Relaxed structures from a DFT study of Ga on Cu's site in Cu (Fm-3m)

They can include metastable forms and reference structures, such as a clean host or a free molecule. Learned potentials proposed many of the starting structures, and made any amorphous part.

A periodic cell (Cu107Ga), relaxed in PBEsol:
108
Lattice="0 0 10.6901 10.6901 0 0 0 10.6901 0" pbc="T T T"
Cu 1.779 0.003 1.782
Cu 5.33 0.003 1.791
Cu 8.919 0.003 1.79
Cu 0 1.788 1.781
Cu 3.559 1.788 1.781
Cu 7.124 1.797 1.79
Cu 1.78 3.568 1.779
Cu 5.34 3.568 1.781
Cu 8.909 3.569 1.781
Cu -0.001 5.348 1.779
Cu 3.56 5.348 1.779
Cu 7.125 5.348 1.782
Cu 1.779 7.129 1.779
Cu 5.34 7.128 1.781
Cu 8.909 7.128 1.781
Cu 0 8.909 1.781
Cu 3.559 8.909 1.781
Cu 7.124 8.9 1.79
Cu 0.001 0.003 3.563
Cu 3.558 0.003 3.563
Cu 7.125 0.003 3.569
Cu 1.779 1.786 3.561
Cu 5.34 1.788 3.562
Cu 8.909 1.788 3.562
Cu 0 3.569 3.562
Cu 3.559 3.569 3.562
Cu 7.125 3.57 3.563
Cu 1.78 5.348 3.56
Cu 5.342 5.348 3.561
Cu 8.908 5.348 3.561
Cu 0 7.128 3.562
Cu 3.559 7.128 3.562
Cu 7.125 7.127 3.563
Cu 1.78 8.91 3.561
Cu 5.34 8.909 3.562
Cu 8.909 8.909 3.562
Cu 1.779 0.003 5.341
Cu 5.339 0.003 5.341
Cu 8.911 0.003 5.341
Cu -0.001 1.786 5.341
Cu 3.559 1.786 5.341
Cu 7.125 1.789 5.341
Cu 1.779 3.567 5.342
Cu 5.342 3.568 5.342
Cu 8.908 3.568 5.341
Cu 3.56 5.348 5.342
Cu 7.125 5.348 5.341
Cu 10.689 5.348 5.341
Cu 1.779 7.129 5.341
Cu 5.342 7.128 5.341
Cu 8.907 7.128 5.341
Cu -0.001 8.91 5.341
Cu 3.559 8.91 5.341
Cu 7.125 8.908 5.341
Cu 0.001 0.003 7.12
Cu 3.557 0.004 7.12
Cu 7.124 0.003 7.114
Cu 1.779 1.786 7.122
Cu 5.34 1.788 7.121
Cu 8.909 1.788 7.121
Cu 0 3.569 7.121
Cu 3.559 3.569 7.121
Cu 7.125 3.57 7.12
Cu 1.779 5.348 7.123
Cu 5.342 5.348 7.122
Cu 8.908 5.348 7.122
Cu 0 7.128 7.121
Cu 3.559 7.128 7.121
Cu 7.124 7.127 7.12
Cu 1.779 8.91 7.122
Cu 5.34 8.909 7.121
Cu 8.909 8.909 7.121
Cu 1.779 0.003 8.901
Cu 5.329 0.003 8.892
Cu 8.919 0.003 8.892
Cu 0 1.788 8.902
Cu 3.559 1.788 8.902
Cu 7.124 1.798 8.892
Cu 1.779 3.568 8.904
Cu 5.34 3.569 8.902
Cu 8.909 3.569 8.902
Cu -0.001 5.348 8.904
Cu 3.56 5.348 8.904
Cu 7.125 5.349 8.901
Cu 1.779 7.128 8.904
Cu 5.34 7.128 8.902
Cu 8.909 7.128 8.902
Cu 0 8.908 8.902
Cu 3.559 8.909 8.902
Cu 7.124 8.899 8.892
Cu 0.007 0.003 10.686
Cu 3.552 0.003 10.687
Ga 7.125 0.003 10.685
Cu 1.779 1.789 10.687
Cu 5.33 1.797 10.686
Cu 8.918 1.798 10.686
Cu 0.001 3.57 10.687
Cu 3.558 3.57 10.687
Cu 7.124 3.575 10.686
Cu 1.78 5.348 10.687
Cu 5.339 5.348 10.687
Cu 8.91 5.349 10.687
Cu 0.001 7.127 10.686
Cu 3.558 7.127 10.687
Cu 7.124 7.122 10.687
Cu 1.779 8.908 10.687
Cu 5.33 8.899 10.686
Cu 8.919 8.898 10.687
